Relaxed structures: P63/mmc WS2(0001) on P4/nmm ThOS(001)

9 cells of WS2(0001) on 5 of ThOS(001), with [1-100] along [110]; the film is strained by +2.3% and −1.6% in the plane and +0.4% along its normal. The learned potential PET-MAD placed the film on the substrate, for up to three pairs of terminations. DFT then relaxed up to 6 Å on each side of the interface, with the rest of the substrate held and the rest of the film rigid, and the same atoms of each slab alone.

The interface (40 O, 112 S, 40 Th and 36 W atoms), relaxed in r2SCAN+rVV10:
228
Lattice="3.9669 3.9669 0 -11.9007 7.9338 0 0 0 64" pbc="T T F"
S -1.99 3.97 7.107
S 1.977 3.97 7.107
S -9.924 7.937 7.107
S -5.957 7.937 7.107
S -1.99 7.937 7.107
Th -0.001 1.981 8.236
Th -7.935 5.948 8.236
Th -3.968 5.948 8.236
Th -0.001 5.948 8.236
Th -7.935 9.915 8.236
O -1.981 1.984 9.567
O 1.986 1.984 9.567
O -3.965 3.967 9.566
O 0.002 3.967 9.566
O -5.948 5.951 9.567
O -1.981 5.951 9.567
O -11.898 7.934 9.566
O -7.931 7.934 9.566
O -3.964 7.934 9.566
O -5.948 9.918 9.567
Th -5.95 3.969 10.908
Th -1.983 3.969 10.908
Th 1.984 3.969 10.908
Th -9.916 7.935 10.908
Th -5.95 7.935 10.908
S 0 1.983 11.994
S -7.934 5.95 11.994
S -3.967 5.95 11.994
S 0 5.95 11.994
S -7.934 9.917 11.994
S -5.95 3.967 13.871
S -1.983 3.967 13.871
S 1.983 3.967 13.871
S -9.917 7.934 13.871
S -5.95 7.934 13.871
Th 0 1.983 14.958
Th -7.934 5.95 14.958
Th -3.967 5.95 14.958
Th 0 5.95 14.958
Th -7.934 9.917 14.958
O 0 0 16.309
O -1.983 1.983 16.309
O 1.983 1.983 16.309
O -3.967 3.967 16.309
O 0 3.967 16.309
O -5.95 5.95 16.309
O -1.983 5.95 16.309
O -7.934 7.934 16.309
O -3.967 7.934 16.309
O -5.95 9.917 16.309
Th -5.95 3.967 17.66
Th -1.983 3.967 17.66
Th 1.983 3.967 17.66
Th -9.917 7.934 17.66
Th -5.95 7.934 17.66
S 0 1.983 18.747
S -7.934 5.95 18.747
S -3.967 5.95 18.747
S 0 5.95 18.747
S -7.934 9.917 18.747
S -5.95 3.967 20.624
S -1.983 3.967 20.624
S 1.983 3.967 20.624
S -9.917 7.934 20.624
S -5.95 7.934 20.624
Th 0 1.983 21.711
Th -7.934 5.95 21.711
Th -3.967 5.95 21.711
Th 0 5.95 21.711
Th -7.934 9.917 21.711
O 0 0 23.062
O -1.983 1.983 23.062
O 1.983 1.983 23.062
O -3.967 3.967 23.062
O 0 3.967 23.062
O -5.95 5.95 23.062
O -1.983 5.95 23.062
O -7.934 7.934 23.062
O -3.967 7.934 23.062
O -5.95 9.917 23.062
Th -5.95 3.967 24.413
Th -1.983 3.967 24.413
Th 1.983 3.967 24.413
Th -9.917 7.934 24.413
Th -5.95 7.934 24.413
S 0 1.983 25.5
S -7.934 5.95 25.5
S -3.967 5.95 25.5
S 0 5.95 25.5
S -7.934 9.917 25.5
S -5.95 3.967 27.377
S -1.983 3.967 27.377
S 1.983 3.967 27.377
S -9.917 7.934 27.377
S -5.95 7.934 27.377
Th 0.002 1.985 28.454
Th -7.932 5.952 28.454
Th -3.965 5.952 28.453
Th 0.002 5.951 28.454
Th -7.932 9.919 28.454
O 0.003 0.003 29.791
O -1.98 1.986 29.788
O 1.985 1.985 29.793
O -3.965 3.97 29.786
O 0.003 3.969 29.795
O -5.947 5.952 29.787
O -1.981 5.952 29.796
O -7.931 7.937 29.789
O -3.965 7.935 29.795
O -5.947 9.919 29.793
Th -5.946 3.971 31.133
Th -1.983 3.967 31.135
Th 1.987 3.97 31.134
Th -9.914 7.936 31.135
Th -5.948 7.934 31.134
S -0.002 1.981 32.259
S -3.976 5.94 32.262
S -7.915 5.965 32.256
S 0.02 5.971 32.252
S -7.93 9.922 32.26
S -1.69 1.765 35.337
S 1.413 2.656 35.341
S -3.885 3.97 35.337
S -0.811 4.839 35.337
S -6.089 6.179 35.339
S -2.994 7.068 35.342
S -8.298 8.367 35.339
S -5.223 9.253 35.338
S -7.405 11.471 35.34
W -0.369 3.077 36.896
W 2.721 3.967 36.899
W -5.652 4.409 36.9
W -2.573 5.286 36.896
W 0.509 6.163 36.894
W -7.865 6.602 36.897
W -4.775 7.49 36.898
W -10.062 8.813 36.899
W -6.985 9.691 36.897
S -1.687 1.767 38.456
S 1.405 2.651 38.457
S -3.884 3.969 38.456
S -0.804 4.848 38.454
S -6.091 6.177 38.457
S -3.002 7.059 38.456
S -8.295 8.374 38.457
S -5.213 9.258 38.456
S -7.41 11.465 38.458
S -0.385 3.067 41.57
S 2.701 3.948 41.57
S -5.674 4.389 41.57
S -2.588 5.27 41.57
S 0.497 6.152 41.57
S -7.878 6.593 41.57
S -4.792 7.474 41.57
S -10.082 8.796 41.57
S -6.996 9.678 41.57
W -1.7 1.751 43.131
W 1.386 2.632 43.131
W -3.903 3.955 43.131
W -0.818 4.836 43.131
W -6.107 6.159 43.131
W -3.022 7.04 43.131
W -8.311 8.363 43.131
W -5.226 9.244 43.131
W -7.43 11.448 43.131
S -0.384 3.067 44.692
S 2.701 3.949 44.692
S -5.674 4.389 44.692
S -2.588 5.271 44.692
S 0.497 6.152 44.692
S -7.878 6.593 44.692
S -4.792 7.475 44.692
S -10.081 8.797 44.692
S -6.996 9.678 44.692
S -1.705 1.749 47.808
S 1.38 2.631 47.808
S -3.909 3.953 47.808
S -0.823 4.835 47.808
S -6.112 6.157 47.808
S -3.027 7.039 47.808
S -8.316 8.361 47.808
S -5.231 9.242 47.808
S -7.435 11.446 47.808
W -0.39 3.065 49.366
W 2.696 3.947 49.366
W -5.679 4.388 49.366
W -2.594 5.269 49.366
W 0.492 6.151 49.366
W -7.883 6.592 49.366
W -4.797 7.473 49.366
W -10.087 8.795 49.366
W -7.001 9.677 49.366
S -1.705 1.749 50.924
S 1.381 2.63 50.924
S -3.909 3.952 50.924
S -0.823 4.834 50.924
S -6.112 6.156 50.924
S -3.027 7.038 50.924
S -8.316 8.36 50.924
S -5.231 9.242 50.924
S -7.435 11.445 50.924
S -0.377 3.078 53.981
S 2.708 3.96 53.981
S -5.666 4.401 53.981
S -2.581 5.282 53.981
S 0.505 6.164 53.981
S -7.87 6.604 53.981
S -4.785 7.486 53.981
S -10.074 8.808 53.981
S -6.988 9.69 53.981
W -1.692 1.762 55.541
W 1.393 2.643 55.541
W -3.896 3.965 55.541
W -0.811 4.847 55.541
W -6.1 6.169 55.541
W -3.015 7.051 55.541
W -8.304 8.373 55.541
W -5.218 9.255 55.541
W -7.422 11.458 55.541
S -0.375 3.079 57.101
S 2.711 3.96 57.101
S -5.664 4.401 57.101
S -2.578 5.283 57.101
S 0.507 6.164 57.101
S -7.867 6.605 57.101
S -4.782 7.486 57.101
S -10.071 8.809 57.101
S -6.986 9.69 57.101

The strained slab of P63/mmc WS2(0001) alone (72 S and 36 W atoms), relaxed in r2SCAN+rVV10:
108
Lattice="3.9669 3.9669 0 -11.9007 7.9338 0 0 0 35.84" pbc="T T F"
S -1.681 1.777 7.069
S 1.404 2.657 7.068
S -3.884 3.979 7.069
S -0.799 4.861 7.068
S -6.088 6.183 7.068
S -3.003 7.065 7.069
S -8.292 8.387 7.069
S -5.207 9.269 7.069
S -7.41 11.472 7.068
W -0.366 3.093 8.626
W 2.72 3.974 8.626
W -5.655 4.415 8.627
W -2.569 5.296 8.627
W 0.516 6.178 8.627
W -7.859 6.619 8.627
W -4.773 7.5 8.627
W -10.063 8.822 8.626
W -6.977 9.704 8.627
S -1.681 1.778 10.185
S 1.405 2.659 10.185
S -3.884 3.982 10.185
S -0.799 4.863 10.185
S -6.088 6.185 10.185
S -3.003 7.067 10.185
S -8.292 8.389 10.185
S -5.206 9.271 10.185
S -7.411 11.475 10.185
S -0.354 3.105 13.242
S 2.731 3.986 13.242
S -5.644 4.427 13.242
S -2.558 5.308 13.242
S 0.527 6.19 13.242
S -7.847 6.631 13.242
S -4.762 7.512 13.242
S -10.051 8.835 13.242
S -6.966 9.716 13.242
W -1.669 1.789 14.802
W 1.416 2.671 14.802
W -3.873 3.993 14.802
W -0.788 4.874 14.802
W -6.077 6.197 14.802
W -2.992 7.078 14.802
W -8.281 8.4 14.802
W -5.195 9.282 14.802
W -7.399 11.486 14.802
S -0.354 3.105 16.364
S 2.731 3.986 16.364
S -5.643 4.427 16.364
S -2.558 5.309 16.364
S 0.527 6.19 16.364
S -7.847 6.631 16.364
S -4.762 7.513 16.364
S -10.051 8.835 16.364
S -6.966 9.716 16.364
S -1.675 1.787 19.479
S 1.411 2.669 19.479
S -3.878 3.991 19.479
S -0.793 4.873 19.479
S -6.082 6.195 19.479
S -2.997 7.077 19.479
S -8.286 8.399 19.479
S -5.201 9.28 19.479
S -7.404 11.484 19.479
W -0.36 3.103 21.038
W 2.726 3.985 21.038
W -5.649 4.426 21.038
W -2.563 5.307 21.038
W 0.522 6.189 21.038
W -7.853 6.63 21.038
W -4.767 7.511 21.038
W -10.056 8.833 21.038
W -6.971 9.715 21.038
S -1.675 1.786 22.596
S 1.411 2.668 22.596
S -3.878 3.99 22.596
S -0.793 4.872 22.596
S -6.082 6.194 22.596
S -2.997 7.076 22.596
S -8.286 8.398 22.596
S -5.201 9.28 22.596
S -7.404 11.483 22.596
S -0.347 3.116 25.652
S 2.739 3.998 25.652
S -5.636 4.439 25.652
S -2.551 5.32 25.652
S 0.535 6.202 25.652
S -7.84 6.642 25.652
S -4.754 7.524 25.652
S -10.044 8.846 25.652
S -6.958 9.728 25.652
W -1.662 1.8 27.212
W 1.424 2.681 27.212
W -3.866 4.003 27.212
W -0.78 4.885 27.212
W -6.069 6.207 27.212
W -2.984 7.089 27.212
W -8.273 8.411 27.212
W -5.188 9.293 27.212
W -7.392 11.496 27.212
S -0.344 3.117 28.772
S 2.741 3.998 28.772
S -5.633 4.439 28.772
S -2.548 5.321 28.772
S 0.537 6.202 28.772
S -7.837 6.643 28.772
S -4.752 7.524 28.772
S -10.041 8.847 28.772
S -6.956 9.728 28.772
